Relaxed structures from a DFT study of TiNI3 adsorbed on N/Ti-terminated TiN(100)

They can include metastable forms and reference structures, such as a clean host or a free molecule. Learned potentials proposed many of the starting structures, and made any amorphous part.

A slab (I3N49Ti49), relaxed in rev-vdW-DF2 with the first 48 atoms held:
101
Lattice="10.7848 0 0 -4.148 9.9552 0 0 0 25" pbc="T T F"
N 0.01 0 6
Ti 2.084 0.415 6
N 4.158 0.83 6
Ti 6.232 1.244 6
N 8.306 1.659 6
Ti -0.405 2.074 6
N 1.669 2.489 6
Ti 3.743 2.904 6
N 5.817 3.318 6
Ti 7.891 3.733 6
N -0.82 4.148 6
Ti 1.254 4.563 6
N 3.328 4.978 6
Ti 5.402 5.392 6
N 7.476 5.807 6
Ti -1.234 6.222 6
N 0.84 6.637 6
Ti 2.914 7.052 6
N 4.988 7.466 6
Ti 7.062 7.881 6
N -1.649 8.296 6
Ti 0.425 8.711 6
N 2.499 9.126 6
Ti 4.573 9.54 6
Ti 0.01 0 8.115
N 2.084 0.415 8.115
Ti 4.158 0.83 8.115
N 6.232 1.244 8.115
Ti 8.306 1.659 8.115
N -0.405 2.074 8.115
Ti 1.669 2.489 8.115
N 3.743 2.904 8.115
Ti 5.817 3.318 8.115
N 7.891 3.733 8.115
Ti -0.82 4.148 8.115
N 1.254 4.563 8.115
Ti 3.328 4.978 8.115
N 5.402 5.392 8.115
Ti 7.476 5.807 8.115
N -1.234 6.222 8.115
Ti 0.84 6.637 8.115
N 2.914 7.052 8.115
Ti 4.988 7.466 8.115
N 7.062 7.881 8.115
Ti -1.649 8.296 8.115
N 0.425 8.711 8.115
Ti 2.499 9.126 8.115
N 4.573 9.54 8.115
N 0.01 0 10.246
Ti 2.114 0.422 10.21
Ti -0.432 2.067 10.221
N 1.67 2.489 10.239
Ti 3.78 2.863 10.224
Ti 7.874 3.708 10.229
N -0.822 4.147 10.243
Ti 1.26 4.557 10.211
N 3.328 4.971 10.241
Ti 5.405 5.371 10.219
N 7.477 5.806 10.242
Ti -1.234 6.218 10.219
N 0.837 6.641 10.246
Ti 2.909 7.075 10.218
N 4.986 7.469 10.238
Ti 7.053 7.888 10.212
N -1.649 8.295 10.243
Ti 0.436 8.753 10.225
Ti 4.538 9.563 10.226
N 4.168 0.831 10.27
N 8.291 1.658 10.264
N 5.819 3.31 10.258
N 2.495 9.134 10.257
Ti 6.226 1.243 10.375
Ti 1.652 2.5 12.226
Ti -0.818 4.16 12.243
Ti 3.312 4.987 12.231
Ti 7.489 5.822 12.236
Ti 0.826 6.619 12.24
Ti 5.003 7.459 12.228
Ti -1.66 8.28 12.233
Ti -4.142 9.942 12.239
N 2.053 0.407 12.344
N -0.371 2.081 12.32
N 3.716 2.922 12.309
Ti 5.809 3.41 12.346
N 7.901 3.757 12.337
N 5.397 5.428 12.316
N 2.919 7.015 12.316
N 0.403 8.678 12.315
Ti 2.523 9.039 12.346
N 4.586 9.528 12.332
Ti 8.395 1.681 12.359
N 1.255 4.561 12.373
N -1.236 6.225 12.377
N 7.06 7.883 12.375
N 6.239 1.247 12.529
Ti 4.077 0.812 12.605
N 4.315 0.857 14.429
Ti 6.03 1.206 14.532
I 8.878 1.782 15.209
I 5.595 3.859 15.213
I 2.517 8.547 15.211

A slab (I3N49Ti49), relaxed in rev-vdW-DF2 with the first 48 atoms held:
101
Lattice="10.7848 0 0 -4.148 9.9552 0 0 0 25" pbc="T T F"
N 0.01 0 6
Ti 2.084 0.415 6
N 4.158 0.83 6
Ti 6.232 1.244 6
N 8.306 1.659 6
Ti -0.405 2.074 6
N 1.669 2.489 6
Ti 3.743 2.904 6
N 5.817 3.318 6
Ti 7.891 3.733 6
N -0.82 4.148 6
Ti 1.254 4.563 6
N 3.328 4.978 6
Ti 5.402 5.392 6
N 7.476 5.807 6
Ti -1.234 6.222 6
N 0.84 6.637 6
Ti 2.914 7.052 6
N 4.988 7.466 6
Ti 7.062 7.881 6
N -1.649 8.296 6
Ti 0.425 8.711 6
N 2.499 9.126 6
Ti 4.573 9.54 6
Ti 0.01 0 8.115
N 2.084 0.415 8.115
Ti 4.158 0.83 8.115
N 6.232 1.244 8.115
Ti 8.306 1.659 8.115
N -0.405 2.074 8.115
Ti 1.669 2.489 8.115
N 3.743 2.904 8.115
Ti 5.817 3.318 8.115
N 7.891 3.733 8.115
Ti -0.82 4.148 8.115
N 1.254 4.563 8.115
Ti 3.328 4.978 8.115
N 5.402 5.392 8.115
Ti 7.476 5.807 8.115
N -1.234 6.222 8.115
Ti 0.84 6.637 8.115
N 2.914 7.052 8.115
Ti 4.988 7.466 8.115
N 7.062 7.881 8.115
Ti -1.649 8.296 8.115
N 0.425 8.711 8.115
Ti 2.499 9.126 8.115
N 4.573 9.54 8.115
Ti 2.088 0.421 10.221
N 4.164 0.829 10.243
Ti 6.251 1.206 10.227
Ti -0.414 2.075 10.227
N 1.669 2.488 10.242
Ti 3.745 2.895 10.22
N 5.819 3.313 10.249
Ti 7.896 3.727 10.226
N -0.819 4.148 10.243
Ti 1.254 4.555 10.224
N 3.329 4.984 10.249
Ti 5.404 5.414 10.225
N 7.474 5.806 10.242
Ti -1.243 6.216 10.221
N 0.842 6.636 10.245
Ti 2.926 7.093 10.227
Ti 7.035 7.875 10.223
N -1.647 8.297 10.244
Ti 0.462 8.724 10.211
Ti 4.537 9.529 10.242
N 8.307 1.656 10.254
N 4.984 7.471 10.252
N 2.5 9.125 10.267
N -4.147 9.954 10.252
Ti 0.02 0.004 12.243
Ti 4.156 0.83 12.238
Ti 1.672 2.489 12.237
Ti 5.819 3.323 12.236
Ti -0.818 4.15 12.24
Ti 3.33 4.97 12.239
Ti 7.478 5.809 12.236
Ti 0.838 6.635 12.236
Ti -1.657 8.293 12.228
N 6.223 1.256 12.344
Ti 8.311 1.665 12.317
N 2.907 7.036 12.345
Ti 4.991 7.464 12.32
N 7.076 7.886 12.348
N 0.399 8.704 12.32
N 2.084 0.412 12.38
N -0.39 2.077 12.353
N 3.747 2.905 12.379
N 7.89 3.744 12.355
N 1.257 4.565 12.382
N 5.405 5.379 12.353
N -1.233 6.226 12.38
N 4.581 9.544 12.351
Ti 2.471 9.12 12.603
N 2.319 9.09 14.475
I 8.494 1.858 15.331
I 5.246 7.36 15.326
Ti 3.414 9.308 15.759
I 2.166 9.048 18.019
